Relaxed surfaces of NiSn6Lu2 (Cmmm)

Miller indices refer to the conventional cell with roughly a = 4.3 Å, b = 22.1 Å, c = 4.4 Å. A slab's termination, or an adsorbate's site, needn't be the most stable one. Unless it was free, the lattice is the bulk crystal's, which may come from another functional.

A (010) slab (2 Lu, 1 Ni and 6 Sn atoms), relaxed in RPBE with the first 5 atoms held:
9
Lattice="4.4718 0 0 0 4.3844 0 0 0 24.1281" pbc="T T F"
Sn 2.236 0 6.409
Sn 0 2.192 6.364
Ni 0 0 8.06
Sn 2.236 0 9.577
Sn 0 2.192 9.603
Lu 2.236 2.192 12.027
Sn 0 0 12.579
Lu 2.236 0 14.894
Sn 0 2.192 14.896

A (010) slab with C added as an adsorbate (1 C, 4 Lu, 2 Ni and 12 Sn atoms), relaxed in RPBE with the first 10 atoms held:
19
Lattice="4.4718 4.3844 0 -4.4718 4.3844 0 0 0 24.1281" pbc="T T F"
Sn 0 2.192 6.364
Sn -2.236 4.384 6.409
Sn 2.236 4.384 6.409
Sn 0 6.577 6.364
Ni 0 0 8.06
Ni 0 4.384 8.06
Sn 0 2.192 9.603
Sn -2.236 4.384 9.577
Sn 2.236 4.384 9.577
Sn 0 6.577 9.603
Lu 2.236 2.192 11.977
Lu -2.236 2.192 12.167
Sn 0 0 12.548
Sn 0 4.384 12.548
C -2.236 2.192 14.601
Sn 0.041 2.192 14.936
Lu 2.236 4.347 14.852
Lu -2.236 4.422 14.852
Sn -0.041 6.577 14.936

A (010) slab with CH3 added as an adsorbate (1 C, 3 H, 4 Lu, 2 Ni and 12 Sn atoms), relaxed in RPBE with the first 10 atoms held:
22
Lattice="4.4718 4.3844 0 -4.4718 4.3844 0 0 0 24.1281" pbc="T T F"
Sn 0 2.192 6.364
Sn -2.236 4.384 6.409
Sn 2.236 4.384 6.409
Sn 0 6.577 6.364
Ni 0 0 8.06
Ni 0 4.384 8.06
Sn 0 2.192 9.603
Sn -2.236 4.384 9.577
Sn 2.236 4.384 9.577
Sn 0 6.577 9.603
Lu -2.235 6.574 12.01
Lu 2.237 6.575 12.011
Sn -4.444 4.382 12.568
Sn -0.026 4.381 12.57
Sn 0.006 2.187 14.749
Sn -0.001 6.575 14.749
Lu 2.238 4.383 14.832
Lu -2.231 4.373 15.28
C -2.21 4.327 17.592
H -2.317 3.303 17.993
H -1.27 4.73 18.011
H -3.03 4.922 18.034

A (010) slab with CH3 added as an adsorbate (1 C, 3 H, 4 Lu, 2 Ni and 12 Sn atoms), relaxed in RPBE with the first 10 atoms held:
22
Lattice="4.4718 4.3844 0 -4.4718 4.3844 0 0 0 24.1281" pbc="T T F"
Sn 0 2.192 6.364
Sn -2.236 4.384 6.409
Sn 2.236 4.384 6.409
Sn 0 6.577 6.364
Ni 0 0 8.06
Ni 0 4.384 8.06
Sn 0 2.192 9.603
Sn -2.236 4.384 9.577
Sn 2.236 4.384 9.577
Sn 0 6.577 9.603
Lu -2.236 2.205 12.031
Lu 2.236 2.197 11.979
Sn -0.002 0.01 12.646
Sn 0.002 4.395 12.646
Sn 0.446 2.203 14.773
Sn -0.446 6.587 14.773
Lu -2.236 3.853 15.133
Lu 2.236 4.951 15.109
C -2.236 2.296 17.087
H -1.342 2.77 17.542
H 1.342 7.155 17.542
H 2.236 5.67 17.557

A (010) slab (4 Lu, 2 Ni and 12 Sn atoms), relaxed in RPBE with the first 10 atoms held:
18
Lattice="4.4718 4.3844 0 -4.4718 4.3844 0 0 0 24.1281" pbc="T T F"
Sn 0 2.192 6.364
Sn -2.236 4.384 6.409
Sn 2.236 4.384 6.409
Sn 0 6.577 6.364
Ni 0 0 8.06
Ni 0 4.384 8.06
Sn 0 2.192 9.603
Sn -2.236 4.384 9.577
Sn 2.236 4.384 9.577
Sn 0 6.577 9.603
Lu -2.236 2.192 12.006
Lu -2.236 6.576 12.006
Sn -4.472 4.384 12.554
Sn 0.001 4.384 12.554
Sn 0.001 2.191 14.853
Lu -2.235 4.383 14.86
Lu 2.236 4.383 14.859
Sn 0 6.576 14.853
